Relaxed structures: P42/n Zr3Si(100) on P42/n Zr3Ge(100)

1 cell of Zr3Si(100) on 1 of Zr3Ge(100), with [001] along [001]; the film is strained by +0.7% and +0.5% in the plane and −0.4% along its normal. The learned potential PET-MAD placed the film on the substrate, for up to three pairs of terminations. DFT then relaxed up to 6 Å on each side of the interface, with the rest of the substrate held and the rest of the film rigid, and the same atoms of each slab alone.

The interface (12 Ge, 12 Si and 72 Zr atoms), relaxed in r2SCAN+rVV10:
96
Lattice="5.4603 0 0 0 11.0786 0 0 0 46.08" pbc="T T F"
Ge 1.363 7.91 6.939
Zr 4.044 7.181 7.07
Ge 1.189 3.239 7.63
Zr 4.011 4.002 7.575
Zr 2.559 9.992 8.26
Zr 5.386 0.949 8.542
Zr 1.455 5.771 8.654
Zr 5.376 8.69 9.27
Ge 4.235 5.976 9.481
Zr 2.7 2.026 9.588
Zr 0.007 3.51 10.367
Ge 3.914 10.656 10.523
Zr 2.721 7.941 10.701
Zr 1.229 10.797 11.199
Zr 2.869 4.634 11.571
Zr 0.156 6.697 11.851
Ge 1.566 2.267 12.3
Zr 4.251 1.547 12.463
Zr 4.251 9.531 13.054
Ge 1.566 8.812 13.218
Zr 0.182 4.361 13.666
Zr 2.912 6.447 13.937
Zr 1.209 0.295 14.306
Zr 2.769 3.147 14.756
Ge 3.894 0.459 15.026
Zr 0.039 7.536 15.151
Zr 2.691 9.081 15.906
Ge 4.296 5.08 16.031
Zr 5.421 2.392 16.301
Zr 1.521 5.244 16.751
Zr 5.278 10.171 17.12
Zr 2.548 1.178 17.39
Ge 1.162 7.806 17.837
Zr 3.937 7.084 18
Zr 3.933 3.99 18.594
Ge 1.158 3.274 18.759
Zr 2.561 9.895 19.195
Zr 5.28 0.905 19.484
Zr 1.523 5.837 19.845
Zr 5.425 8.685 20.295
Ge 4.299 5.999 20.564
Zr 2.674 1.99 20.698
Zr 0.051 3.542 21.453
Ge 3.897 10.617 21.567
Zr 2.769 7.936 21.852
Zr 1.219 10.781 22.306
Zr 2.891 4.617 22.638
Zr 0.198 6.736 22.926
Si 1.574 2.265 23.353
Zr 4.254 1.545 23.53
Zr 4.256 9.533 24.137
Si 1.577 8.805 24.28
Zr 0.177 4.338 24.706
Zr 2.904 6.451 25.007
Zr 1.22 0.295 25.331
Zr 2.774 3.138 25.793
Si 3.894 0.463 26.067
Zr 0.058 7.512 26.183
Zr 2.68 9.09 26.93
Si 4.298 5.066 27.044
Zr 5.412 2.395 27.318
Zr 1.512 5.235 27.785
Zr 5.281 10.16 28.102
Zr 2.552 1.197 28.402
Si 1.158 7.814 28.831
Zr 3.942 7.058 28.99
Zr 3.939 4.008 29.595
Si 1.157 3.255 29.756
Zr 2.547 9.881 30.197
Zr 5.282 0.912 30.476
Zr 1.512 5.85 30.805
Zr 5.402 8.679 31.264
Si 4.298 5.988 31.541
Zr 2.676 1.97 31.655
Zr 0.054 3.55 32.403
Si 3.896 10.618 32.521
Zr 2.788 7.926 32.802
Zr 1.22 10.758 33.256
Zr 2.912 4.615 33.581
Zr 0.188 6.724 33.866
Si 1.585 2.269 34.304
Zr 4.247 1.536 34.449
Zr 4.248 9.527 35.091
Si 1.57 8.78 35.239
Zr 0.234 4.339 35.717
Zr 2.844 6.412 35.943
Zr 1.243 0.297 36.266
Zr 2.741 3.091 36.838
Si 3.923 0.435 36.988
Zr 0.028 7.479 37.156
Zr 2.679 9.043 37.889
Si 4.332 5.079 38.04
Zr 5.408 2.443 38.252
Zr 1.543 5.313 38.556
Zr 5.423 10.265 38.903
Zr 2.409 0.887 39.135

The strained slab of P42/n Zr3Si(100) alone (12 Si and 36 Zr atoms), relaxed in r2SCAN+rVV10:
48
Lattice="5.4603 0 0 0 11.0786 0 0 0 28.8" pbc="T T F"
Si 1.313 2.333 6.728
Zr 4.139 1.674 6.755
Zr 4.191 9.523 7.236
Si 1.565 8.759 7.28
Zr 0.151 4.508 7.832
Zr 2.81 6.454 8.155
Zr 1.284 0.167 8.287
Zr 2.804 3.121 8.926
Si 3.955 0.431 9.096
Zr 0.03 7.546 9.198
Zr 2.709 9.055 9.967
Si 4.299 5.086 10.105
Zr 5.459 2.396 10.281
Zr 1.52 5.234 10.797
Zr 5.304 10.151 11.137
Zr 2.582 1.184 11.432
Si 1.168 7.805 11.863
Zr 3.952 7.049 12.022
Zr 3.949 3.999 12.627
Si 1.167 3.246 12.788
Zr 2.557 9.872 13.229
Zr 5.292 0.904 13.508
Zr 1.523 5.841 13.837
Zr 5.413 8.671 14.296
Si 4.308 5.98 14.573
Zr 2.686 1.961 14.687
Zr 0.064 3.541 15.435
Si 3.906 10.609 15.553
Zr 2.798 7.917 15.834
Zr 1.23 10.75 16.288
Zr 2.922 4.607 16.612
Zr 0.198 6.716 16.898
Si 1.595 2.261 17.335
Zr 4.258 1.527 17.481
Zr 4.258 9.519 18.122
Si 1.581 8.771 18.271
Zr 0.244 4.33 18.749
Zr 2.855 6.404 18.974
Zr 1.253 0.288 19.298
Zr 2.751 3.082 19.87
Si 3.933 0.426 20.02
Zr 0.038 7.471 20.188
Zr 2.69 9.035 20.921
Si 4.342 5.07 21.072
Zr 5.418 2.434 21.284
Zr 1.553 5.305 21.588
Zr 5.433 10.257 21.934
Zr 2.419 0.879 22.167

The interface (12 Ge, 12 Si and 72 Zr atoms), relaxed in r2SCAN+rVV10:
96
Lattice="5.4603 0 0 0 11.0786 0 0 0 46.08" pbc="T T F"
Ge 1.274 3.308 6.971
Zr 4.08 3.885 6.982
Zr 2.435 10.018 7.686
Zr 5.428 0.938 7.855
Zr 1.501 5.831 8.125
Zr 5.366 8.645 8.553
Ge 4.264 6.015 8.67
Zr 2.728 1.977 8.931
Zr 0.044 3.531 9.695
Ge 3.926 10.632 9.841
Zr 2.703 7.966 10.011
Zr 1.232 10.804 10.534
Zr 2.872 4.658 10.852
Zr 0.177 6.695 11.079
Ge 1.59 2.29 11.645
Zr 4.265 1.544 11.786
Zr 4.251 9.531 12.374
Ge 1.566 8.812 12.538
Zr 0.182 4.361 12.986
Zr 2.912 6.447 13.257
Zr 1.209 0.295 13.626
Zr 2.769 3.147 14.076
Ge 3.894 0.459 14.345
Zr 0.039 7.536 14.47
Zr 2.691 9.081 15.226
Ge 4.296 5.08 15.351
Zr 5.421 2.392 15.621
Zr 1.521 5.244 16.071
Zr 5.278 10.171 16.44
Zr 2.548 1.178 16.71
Ge 1.164 7.806 17.159
Zr 3.939 7.087 17.322
Zr 3.933 3.991 17.913
Ge 1.158 3.273 18.078
Zr 2.551 9.9 18.523
Zr 5.285 0.901 18.804
Zr 1.526 5.835 19.169
Zr 5.422 8.687 19.617
Ge 4.301 6.005 19.884
Zr 2.681 1.984 20.006
Zr 0.04 3.546 20.761
Ge 3.892 10.617 20.892
Zr 2.768 7.933 21.179
Zr 1.21 10.761 21.623
Zr 2.91 4.632 21.961
Zr 0.195 6.739 22.251
Ge 1.568 2.265 22.687
Zr 4.251 1.538 22.864
Zr 4.247 9.539 23.468
Si 1.57 8.803 23.611
Zr 0.153 4.358 24.049
Zr 2.895 6.446 24.338
Zr 1.214 0.279 24.68
Zr 2.779 3.145 25.14
Si 3.889 0.466 25.401
Zr 0.049 7.516 25.515
Zr 2.677 9.087 26.264
Si 4.291 5.076 26.389
Zr 5.407 2.396 26.66
Zr 1.507 5.237 27.124
Zr 5.276 10.162 27.442
Zr 2.546 1.197 27.735
Si 1.152 7.813 28.168
Zr 3.935 7.073 28.334
Zr 3.94 4.007 28.933
Si 1.157 3.253 29.094
Zr 2.547 9.88 29.535
Zr 5.282 0.911 29.814
Zr 1.513 5.849 30.143
Zr 5.403 8.678 30.602
Si 4.299 5.987 30.88
Zr 2.677 1.968 30.993
Zr 0.054 3.548 31.741
Si 3.896 10.616 31.859
Zr 2.788 7.924 32.141
Zr 1.22 10.757 32.594
Zr 2.912 4.614 32.919
Zr 0.189 6.723 33.205
Si 1.577 2.273 33.643
Zr 4.256 1.519 33.802
Zr 4.262 9.541 34.406
Si 1.596 8.776 34.55
Zr 0.174 4.336 35.079
Zr 2.877 6.42 35.325
Zr 1.235 0.283 35.632
Zr 2.722 3.086 36.145
Si 3.923 0.448 36.339
Zr 0.065 7.516 36.456
Zr 2.719 9.086 37.21
Si 4.281 5.059 37.393
Zr 5.345 2.422 37.636
Zr 1.504 5.215 38.045
Zr 5.39 10.123 38.277
Zr 2.446 1.021 38.475
Zr 4.076 7.097 39.103
Si 1.239 7.751 39.105

The strained slab of P42/n Zr3Si(100) alone (12 Si and 36 Zr atoms), relaxed in r2SCAN+rVV10:
48
Lattice="5.4603 0 0 0 11.0786 0 0 0 28.8" pbc="T T F"
Si 1.485 8.837 6.635
Zr 4.138 9.477 6.618
Zr 0.316 4.548 7.315
Zr 2.793 6.462 7.472
Zr 1.204 0.277 7.724
Zr 2.84 3.111 8.156
Si 3.928 0.461 8.345
Zr 0.024 7.535 8.563
Zr 2.691 9.065 9.296
Si 4.27 5.076 9.445
Zr 0.012 2.429 9.618
Zr 1.503 5.232 10.129
Zr 5.345 10.183 10.443
Zr 2.535 1.197 10.676
Si 1.166 7.817 11.207
Zr 3.949 7.068 11.363
Zr 3.944 4.004 11.963
Si 1.161 3.251 12.124
Zr 2.551 9.877 12.565
Zr 5.286 0.908 12.844
Zr 1.517 5.846 13.172
Zr 5.407 8.675 13.632
Si 4.303 5.984 13.909
Zr 2.681 1.966 14.023
Zr 0.059 3.546 14.771
Si 3.9 10.614 14.888
Zr 2.792 7.921 15.17
Zr 1.224 10.754 15.624
Zr 2.916 4.611 15.948
Zr 0.193 6.72 16.234
Si 1.581 2.271 16.673
Zr 4.26 1.517 16.832
Zr 4.266 9.539 17.435
Si 1.6 8.773 17.579
Zr 0.178 4.333 18.108
Zr 2.881 6.417 18.354
Zr 1.239 0.281 18.661
Zr 2.726 3.083 19.175
Si 3.927 0.446 19.368
Zr 0.069 7.513 19.485
Zr 2.723 9.084 20.24
Si 4.285 5.057 20.423
Zr 5.349 2.42 20.665
Zr 1.508 5.213 21.074
Zr 5.394 10.121 21.306
Zr 2.45 1.019 21.505
Zr 4.08 7.095 22.133
Si 1.243 7.748 22.134

The interface (12 Ge, 12 Si and 72 Zr atoms), relaxed in r2SCAN+rVV10:
96
Lattice="5.4603 0 0 0 11.0786 0 0 0 46.08" pbc="T T F"
Zr 2.363 10.204 6.967
Zr 5.452 0.844 7.188
Zr 1.574 5.7 7.544
Zr 5.414 8.619 7.855
Ge 4.33 5.969 7.995
Zr 2.675 2.034 8.205
Zr 0.001 3.552 8.934
Ge 3.917 10.636 9.126
Zr 2.723 7.969 9.242
Zr 1.23 10.785 9.847
Zr 2.851 4.67 10.197
Zr 0.242 6.699 10.385
Ge 1.566 2.291 10.904
Zr 4.249 1.547 11.044
Zr 4.247 9.521 11.664
Ge 1.577 8.795 11.824
Zr 0.182 4.361 12.27
Zr 2.912 6.447 12.541
Zr 1.209 0.295 12.91
Zr 2.769 3.147 13.36
Ge 3.894 0.459 13.63
Zr 0.039 7.536 13.754
Zr 2.691 9.081 14.51
Ge 4.296 5.08 14.635
Zr 5.421 2.392 14.905
Zr 1.521 5.244 15.355
Zr 5.278 10.171 15.724
Zr 2.548 1.178 15.994
Ge 1.164 7.806 16.443
Zr 3.939 7.087 16.606
Zr 3.939 3.992 17.197
Ge 1.164 3.272 17.361
Zr 2.552 9.897 17.809
Zr 5.279 0.901 18.09
Zr 1.529 5.834 18.453
Zr 5.422 8.691 18.898
Ge 4.304 6.002 19.164
Zr 2.688 1.992 19.294
Zr 0.041 3.543 20.046
Ge 3.889 10.616 20.182
Zr 2.778 7.931 20.453
Zr 1.205 10.785 20.896
Zr 2.905 4.644 21.248
Zr 0.181 6.72 21.53
Ge 1.567 2.273 21.979
Zr 4.248 1.536 22.159
Zr 4.253 9.552 22.76
Ge 1.571 8.81 22.899
Zr 0.159 4.362 23.347
Zr 2.924 6.437 23.636
Zr 1.215 0.305 23.987
Zr 2.786 3.154 24.435
Si 3.893 0.472 24.7
Zr 0.048 7.521 24.833
Zr 2.693 9.097 25.579
Si 4.302 5.077 25.693
Zr 5.411 2.404 25.967
Zr 1.518 5.245 26.422
Zr 5.293 10.175 26.748
Zr 2.552 1.202 27.035
Si 1.163 7.819 27.473
Zr 3.944 7.075 27.639
Zr 3.945 4.006 28.239
Si 1.165 3.269 28.398
Zr 2.558 9.883 28.838
Zr 5.293 0.914 29.118
Zr 1.523 5.852 29.446
Zr 5.413 8.681 29.906
Si 4.309 5.99 30.183
Zr 2.687 1.971 30.297
Zr 0.065 3.551 31.045
Si 3.906 10.62 31.162
Zr 2.799 7.927 31.444
Zr 1.231 10.76 31.898
Zr 2.923 4.617 32.222
Zr 0.199 6.726 32.508
Si 1.587 2.277 32.947
Zr 4.266 1.523 33.106
Zr 4.262 9.548 33.713
Si 1.586 8.795 33.873
Zr 0.157 4.345 34.299
Zr 2.885 6.438 34.596
Zr 1.25 0.288 34.941
Zr 2.75 3.116 35.446
Si 3.927 0.428 35.635
Zr 0.032 7.549 35.772
Zr 2.704 9.06 36.528
Si 4.26 5.083 36.646
Zr 5.389 2.389 36.872
Zr 1.472 5.307 37.467
Zr 5.369 10.131 37.57
Zr 2.59 1.059 37.879
Si 1.172 7.839 38.426
Zr 4.029 7.061 38.49
Zr 4.032 3.901 39.032
Si 1.369 3.16 39.107

The strained slab of P42/n Zr3Si(100) alone (12 Si and 36 Zr atoms), relaxed in r2SCAN+rVV10:
48
Lattice="5.4603 0 0 0 11.0786 0 0 0 28.8" pbc="T T F"
Zr 0.309 4.604 6.656
Zr 2.807 6.394 6.91
Zr 1.166 0.185 7.215
Zr 2.798 3.078 7.513
Si 3.849 0.452 7.72
Zr 0.064 7.585 7.857
Zr 2.729 9.079 8.58
Si 4.28 5.073 8.805
Zr 5.427 2.404 8.944
Zr 1.509 5.226 9.478
Zr 5.333 10.184 9.823
Zr 2.487 1.202 10.053
Si 1.183 7.816 10.515
Zr 3.966 7.08 10.674
Zr 3.934 3.994 11.322
Si 1.15 3.261 11.458
Zr 2.554 9.883 11.9
Zr 5.289 0.914 12.179
Zr 1.52 5.852 12.508
Zr 5.41 8.681 12.967
Si 4.305 5.99 13.244
Zr 2.683 1.971 13.358
Zr 0.061 3.551 14.106
Si 3.903 10.62 14.223
Zr 2.795 7.927 14.505
Zr 1.227 10.76 14.959
Zr 2.919 4.617 15.283
Zr 0.195 6.726 15.569
Si 1.583 2.277 16.008
Zr 4.262 1.523 16.167
Zr 4.258 9.548 16.774
Si 1.582 8.795 16.935
Zr 0.154 4.345 17.36
Zr 2.881 6.438 17.657
Zr 1.247 0.288 18.003
Zr 2.746 3.116 18.507
Si 3.923 0.428 18.696
Zr 0.028 7.549 18.833
Zr 2.701 9.06 19.59
Si 4.256 5.083 19.707
Zr 5.385 2.389 19.934
Zr 1.468 5.307 20.528
Zr 5.366 10.131 20.632
Zr 2.586 1.059 20.941
Si 1.169 7.839 21.488
Zr 4.025 7.061 21.551
Zr 4.028 3.901 22.093
Si 1.365 3.16 22.168
